Relaxed crystal structures

SbI3Br2Cl6 (P-1), relaxed in r2SCAN+rVV10:
{"group": "P-1", "cell": {"a": 7.146, "b": 7.252, "c": 7.715, "alpha": 88.03, "beta": 96.67, "gamma": 98.41}, "sites": [["Sb", "1a", 0, 0, 0], ["I", "1g", 0, 0.5, 0.5], ["I", "2i", 0.3346, 0.7313, 0.6708], ["Br", "2i", 0.489, 0.2492, 0.5934], ["Cl", "2i", 0.098, 0.0235, 0.3018], ["Cl", "2i", 0.1539, 0.7212, 0.9938], ["Cl", "2i", 0.2882, 0.1945, 0.9433]]}

BrCl (Cmcm), relaxed in r2SCAN+rVV10:
{"group": "Cmcm", "cell": {"a": 6.391, "b": 4.569, "c": 7.702}, "sites": [["Br", "4a", 0, 0, 0], ["Cl", "4c", 0, 0.313, 0.25]]}

ICl (P21/c), relaxed in r2SCAN+rVV10:
{"group": "P2_1/c", "cell": {"a": 12.43, "b": 4.281, "c": 11.72, "beta": 121.17}, "sites": [["I", "4e", 0.1859, 0.3744, 0.5755], ["I", "4e", 0.2933, 0.6257, 0.4266], ["Cl", "4e", 0.091, 0.1452, 0.7075], ["Cl", "4e", 0.4678, 0.8536, 0.6223]]}

SbCl5 (P63/mmc), relaxed in r2SCAN+rVV10:
{"group": "P6_3/mmc", "cell": {"a": 7.339, "c": 7.882}, "sites": [["Sb", "2c", "1/3", "2/3", 0.25], ["Cl", "6h", 0.152, 0.304, 0.25], ["Cl", "4f", "1/3", "2/3", 0.5492]]}

BrCl2 (Cmce), relaxed in r2SCAN+rVV10:
{"group": "Cmce", "cell": {"a": 19.112, "b": 4.161, "c": 8.366}, "sites": [["Br", "8f", 0, 0.1555, 0.1182], ["Cl", "16g", 0.1697, 0.6184, 0.1048]]}

BrCl3 (R-3), relaxed in r2SCAN+rVV10:
{"group": "R-3", "cell": {"a": 8.551, "c": 10.852}, "sites": [["Br", "6c", 0, 0, 0.1057], ["Cl", "18f", 0.2941, 0.3944, 0.3028]]}

BrCl6 (P622), relaxed in r2SCAN+rVV10:
{"group": "P622", "cell": {"a": 8.889, "c": 6.998}, "sites": [["Br", "2e", 0, 0, 0.1635], ["Cl", "12n", 0.5093, 0.1181, 0.2494]]}
